Relaxed crystal structures

KNaLi4Sb2 (R-3m), relaxed in r2SCAN+rVV10:
{"group": "R-3m", "cell": {"a": 4.764, "c": 27.467}, "sites": [["K", "3a", 0, 0, 0], ["Na", "3b", 0, 0, 0.5], ["Sb", "6c", 0, 0, 0.2406], ["Li", "6c", 0, 0, 0.1253], ["Li", "6c", 0, 0, 0.4017]]}

Sr4Sb2O (I4/mmm), relaxed in r2SCAN+rVV10:
{"group": "I4/mmm", "cell": {"a": 4.961, "c": 17.217}, "sites": [["O", "2a", 0, 0, 0], ["Sr", "4c", 0, 0.5, 0], ["Sr", "4e", 0, 0, 0.1683], ["Sb", "4e", 0, 0, 0.3621]]}

Li2BaSrSb2 (Pmc21), relaxed in r2SCAN:
{"group": "Pmc2_1", "cell": {"a": 4.919, "b": 8.672, "c": 8.264}, "sites": [["Sr", "2a", 0, 0.4598, 0.002], ["Ba", "2b", 0.5, 0.0459, 0.9967], ["Li", "2a", 0, 0.815, 0.1528], ["Li", "2b", 0.5, 0.6705, 0.8437], ["Sb", "2a", 0, 0.1667, 0.2802], ["Sb", "2b", 0.5, 0.3507, 0.7194]]}

Li2BaSrSb2 (P-3m1), relaxed in r2SCAN:
{"group": "P-3m1", "cell": {"a": 4.869, "c": 8.791}, "sites": [["Ba", "1a", 0, 0, 0], ["Sr", "1b", 0, 0, 0.5], ["Sb", "2d", "1/3", "2/3", 0.2646], ["Li", "2d", "1/3", "2/3", 0.7206]]}

KNa2Li6Sb3 (Immm), relaxed in r2SCAN:
{"group": "Immm", "cell": {"a": 4.895, "b": 14.749, "c": 6.981}, "sites": [["K", "2a", 0, 0, 0], ["Na", "4g", 0, 0.3305, 0], ["Sb", "2c", 0.5, 0.5, 0], ["Sb", "4h", 0, 0.3294, 0.5], ["Li", "4j", 0.5, 0, 0.2639], ["Li", "8l", 0, 0.1703, 0.2554]]}

Li4Sr4Sb3As (Pm), relaxed in r2SCAN+rVV10:
{"group": "Pm", "cell": {"a": 7.928, "b": 4.735, "c": 8.359, "beta": 90.18}, "sites": [["Sr", "1a", 0.003, 0, 0.4585], ["Sr", "1a", 0.5152, 0, 0.5414], ["Sr", "1b", 0.9964, 0.5, 0.0575], ["Sr", "1b", 0.5016, 0.5, 0.9618], ["Li", "1a", 0.1633, 0, 0.829], ["Li", "1a", 0.6661, 0, 0.1876], ["Li", "1b", 0.8467, 0.5, 0.6738], ["Li", "1b", 0.3608, 0.5, 0.3306], ["Sb", "1a", 0.2845, 0, 0.1629], ["Sb", "1a", 0.7837, 0, 0.8493], ["As", "1b", 0.7309, 0.5, 0.3491], ["Sb", "1b", 0.2299, 0.5, 0.6574]]}

Li4Sr4Sb3As (Pmn21), relaxed in r2SCAN+rVV10:
{"group": "Pmn2_1", "cell": {"a": 9.487, "b": 8.35, "c": 7.919}, "sites": [["Sr", "2a", 0, 0.4512, 0.008], ["Sr", "2a", 0, 0.5436, 0.5039], ["Sr", "4b", 0.248, 0.0416, 0.9975], ["Li", "2a", 0, 0.8358, 0.1669], ["Li", "2a", 0, 0.1749, 0.6402], ["Li", "4b", 0.2587, 0.6813, 0.8399], ["As", "2a", 0, 0.1547, 0.2753], ["Sb", "2a", 0, 0.8442, 0.7764], ["Sb", "4b", 0.2502, 0.3425, 0.7213]]}
